Relaxed structures: P42/mnm GeO2(110) on F-43m AlSb(110)

3 cells of GeO2(110) on 2 of AlSb(110), with [1-10] along [001]; the film is strained by +1.1% and −0.9% in the plane and −0.2% along its normal. The learned potential PET-MAD placed the film on the substrate, for up to three pairs of terminations. DFT then relaxed up to 6 Å on each side of the interface, with the rest of the substrate held and the rest of the film rigid, and the same atoms of each slab alone.

The interface (22 Al, 36 Ge, 72 O and 22 Sb atoms), relaxed in r2SCAN+rVV10:
152
Lattice="0 6.1652 0 -8.7189 0 0 0 0 56" pbc="T T F"
Sb -6.543 1.735 7.275
Sb -2.184 1.735 7.275
Al -4.366 0.486 8.085
Al -0.007 0.486 8.085
Al -6.537 3.056 9.603
Al -2.177 3.056 9.603
Sb -8.717 4.606 9.742
Sb -4.357 4.606 9.742
Al -4.36 0.02 11.901
Al -0.001 0.02 11.901
Sb -6.538 1.57 11.856
Sb -2.178 1.57 11.856
Al -6.539 3.083 14.058
Al -2.18 3.083 14.058
Sb -4.359 4.624 14.058
Sb 0 4.624 14.058
Al -4.359 0 16.238
Al 0 0 16.238
Sb -6.539 1.541 16.238
Sb -2.18 1.541 16.238
Al -6.539 3.083 18.418
Al -2.18 3.083 18.418
Sb -4.359 4.624 18.418
Sb 0 4.624 18.418
Al -4.359 0 20.598
Al 0 0 20.598
Sb -6.539 1.541 20.598
Sb -2.18 1.541 20.598
Al -6.539 3.083 22.777
Al -2.18 3.083 22.777
Sb -4.359 4.624 22.777
Sb 0 4.624 22.777
Al 0.001 6.16 24.938
Al -4.359 0.029 24.956
Sb -6.554 1.54 24.952
Sb -2.164 1.539 24.952
Al -6.519 3.116 27.103
Al -2.198 3.116 27.103
Sb -8.718 4.627 27.109
Sb -4.358 4.603 27.088
Sb -6.334 1.427 29.134
Sb -2.38 1.425 29.133
Al -8.716 0.083 29.215
Al -4.357 5.724 29.484
O -5.68 5.004 30.728
O -3.034 5.013 30.735
O -8.716 5.131 30.659
Ge -5.819 1.92 31.788
Ge -2.891 1.924 31.787
O -7.332 3.148 31.847
O -1.375 3.149 31.846
O -4.356 3.099 31.928
Ge -7.255 5.022 31.9
Ge -1.456 5.023 31.902
O -7.331 0.733 32.008
O -4.351 0.7 31.951
O -1.382 0.735 32.011
Ge -4.36 4.952 32.075
Ge -8.714 1.963 32.171
O -8.713 4.978 33.133
O -5.848 4.978 33.178
O -2.869 4.984 33.174
O -5.84 1.965 33.807
O -2.877 1.956 33.806
O -8.718 1.983 33.931
O -7.275 0.061 35.046
O -4.359 0.06 35.023
O -1.448 0.061 35.044
Ge -4.359 1.946 34.976
O -4.362 3.827 35.046
Ge -0.002 5.019 35.041
Ge -7.236 1.944 35.091
Ge -1.481 1.943 35.091
O -7.268 3.825 35.084
O -1.452 3.822 35.084
Ge -5.823 5.025 35.068
Ge -2.897 5.023 35.067
O -8.718 1.943 36.264
O -5.812 1.943 36.264
O -2.905 1.943 36.264
O -8.718 5.025 36.95
O -5.812 5.025 36.95
O -2.905 5.025 36.95
O -7.265 0.742 38.16
O -4.358 0.742 38.16
O -1.452 0.742 38.16
Ge -8.718 1.943 38.16
Ge -5.812 1.943 38.16
Ge -2.905 1.943 38.16
O -7.265 3.143 38.16
O -4.358 3.143 38.16
O -1.452 3.143 38.16
Ge -7.265 5.025 38.16
Ge -4.358 5.025 38.16
Ge -1.452 5.025 38.16
O -8.718 5.026 39.37
O -5.812 5.026 39.37
O -2.905 5.026 39.37
O -8.718 1.942 40.056
O -5.812 1.942 40.056
O -2.905 1.942 40.056
O -7.265 0.061 41.266
O -4.358 0.061 41.266
O -1.452 0.061 41.266
Ge -7.265 1.943 41.266
Ge -4.358 1.943 41.266
Ge -1.452 1.943 41.266
O -7.265 3.824 41.266
O -4.358 3.824 41.266
O -1.452 3.824 41.266
Ge -8.718 5.025 41.266
Ge -5.812 5.025 41.266
Ge -2.905 5.025 41.266
O -8.718 1.943 42.475
O -5.812 1.943 42.475
O -2.905 1.943 42.475
O -8.718 5.025 43.162
O -5.812 5.025 43.162
O -2.905 5.025 43.162
Ge -7.265 5.024 44.313
Ge -4.359 5.024 44.313
Ge -1.452 5.024 44.313
O -7.264 0.727 44.365
O -4.358 0.727 44.365
O -1.452 0.727 44.365
Ge -5.812 1.942 44.422
Ge -2.905 1.942 44.422
Ge 0.001 1.942 44.422
O -7.265 3.156 44.369
O -4.359 3.156 44.369
O -1.452 3.156 44.369
O -5.812 5.025 45.552
O -2.906 5.025 45.552
O 0 5.025 45.552
O -8.717 1.939 46.288
O -5.811 1.939 46.288
O -2.905 1.939 46.288
Ge -5.813 5.025 47.342
Ge -2.907 5.025 47.342
Ge -0.001 5.025 47.342
O -7.267 0.002 47.64
O -4.36 0.002 47.64
O -1.454 0.002 47.64
O -7.265 3.881 47.633
O -4.359 3.881 47.633
O -1.453 3.881 47.633
Ge -7.268 1.942 47.66
Ge -4.361 1.942 47.66
Ge -1.455 1.942 47.66
O -5.815 1.945 48.724
O -2.909 1.945 48.724
O -0.002 1.945 48.724

The strained slab of P42/mnm GeO2(110) alone (36 Ge and 72 O atoms), relaxed in r2SCAN+rVV10:
108
Lattice="0 6.1652 0 -8.7189 0 0 0 0 32" pbc="T T F"
O -5.811 5.033 6.983
O -2.906 5.033 6.983
O 0.001 5.032 6.984
Ge -7.264 5.032 8.041
Ge -4.359 5.033 8.042
Ge -1.453 5.031 8.042
O -7.264 0.802 8.096
O -4.359 0.803 8.096
O -1.452 0.801 8.095
O -7.266 3.097 8.097
O -4.358 3.097 8.096
O -1.452 3.095 8.096
Ge -2.905 1.949 8.373
Ge 0.001 1.949 8.373
Ge -5.812 1.95 8.374
O -8.717 5.032 9.422
O -5.812 5.032 9.423
O -2.904 5.032 9.423
O -8.718 1.949 10.162
O -2.905 1.95 10.162
O -5.811 1.951 10.163
O -7.265 0.081 11.344
O -4.357 0.083 11.349
O -1.451 0.081 11.344
O -7.263 3.82 11.346
O -4.358 3.82 11.346
O -1.452 3.819 11.346
Ge -8.717 5.032 11.281
Ge -5.81 5.034 11.282
Ge -2.905 5.034 11.282
Ge -1.451 1.95 11.398
Ge -7.264 1.95 11.398
Ge -4.357 1.951 11.398
O -8.717 1.95 12.552
O -5.81 1.95 12.552
O -2.904 1.95 12.552
O -8.717 5.033 13.238
O -5.81 5.033 13.238
O -2.904 5.033 13.238
O -7.263 0.749 14.448
O -4.357 0.749 14.448
O -1.451 0.749 14.448
Ge -8.717 1.95 14.448
Ge -5.81 1.95 14.448
Ge -2.904 1.95 14.448
O -7.264 3.151 14.448
O -4.357 3.151 14.448
O -1.451 3.151 14.448
Ge -7.264 5.033 14.448
Ge -4.357 5.033 14.448
Ge -1.451 5.033 14.448
O -8.717 5.033 15.658
O -5.81 5.033 15.658
O -2.904 5.033 15.658
O -8.717 1.95 16.344
O -5.81 1.95 16.344
O -2.904 1.95 16.344
O -7.264 0.068 17.553
O -4.357 0.068 17.553
O -1.451 0.068 17.553
Ge -7.264 1.95 17.553
Ge -4.357 1.95 17.553
Ge -1.451 1.95 17.553
O -7.263 3.832 17.554
O -4.357 3.832 17.554
O -1.451 3.832 17.554
Ge -8.717 5.033 17.553
Ge -5.81 5.033 17.553
Ge -2.904 5.033 17.553
O -8.717 1.95 18.763
O -5.81 1.95 18.763
O -2.904 1.95 18.763
O -8.717 5.033 19.45
O -5.81 5.033 19.45
O -2.904 5.033 19.45
Ge -7.264 5.031 20.601
Ge -4.358 5.031 20.601
Ge -1.451 5.031 20.601
O -7.263 0.735 20.653
O -4.357 0.735 20.653
O -1.451 0.735 20.653
Ge -8.717 1.949 20.71
Ge -5.811 1.949 20.71
Ge -2.904 1.949 20.71
O -7.264 3.163 20.657
O -4.358 3.163 20.657
O -1.451 3.163 20.657
O -8.718 5.032 21.84
O -5.811 5.032 21.84
O -2.905 5.032 21.84
O -8.716 1.946 22.576
O -5.81 1.946 22.576
O -2.904 1.946 22.576
Ge -5.812 5.032 23.63
Ge -2.906 5.032 23.63
Ge 0 5.032 23.63
O -7.266 0.009 23.928
O -4.359 0.009 23.928
O -1.453 0.009 23.928
Ge -7.267 1.949 23.948
Ge -4.36 1.949 23.948
Ge -1.454 1.949 23.948
O -7.264 3.888 23.921
O -4.358 3.888 23.921
O -1.452 3.888 23.921
O -5.814 1.953 25.012
O -2.907 1.953 25.012
O -0.001 1.953 25.012
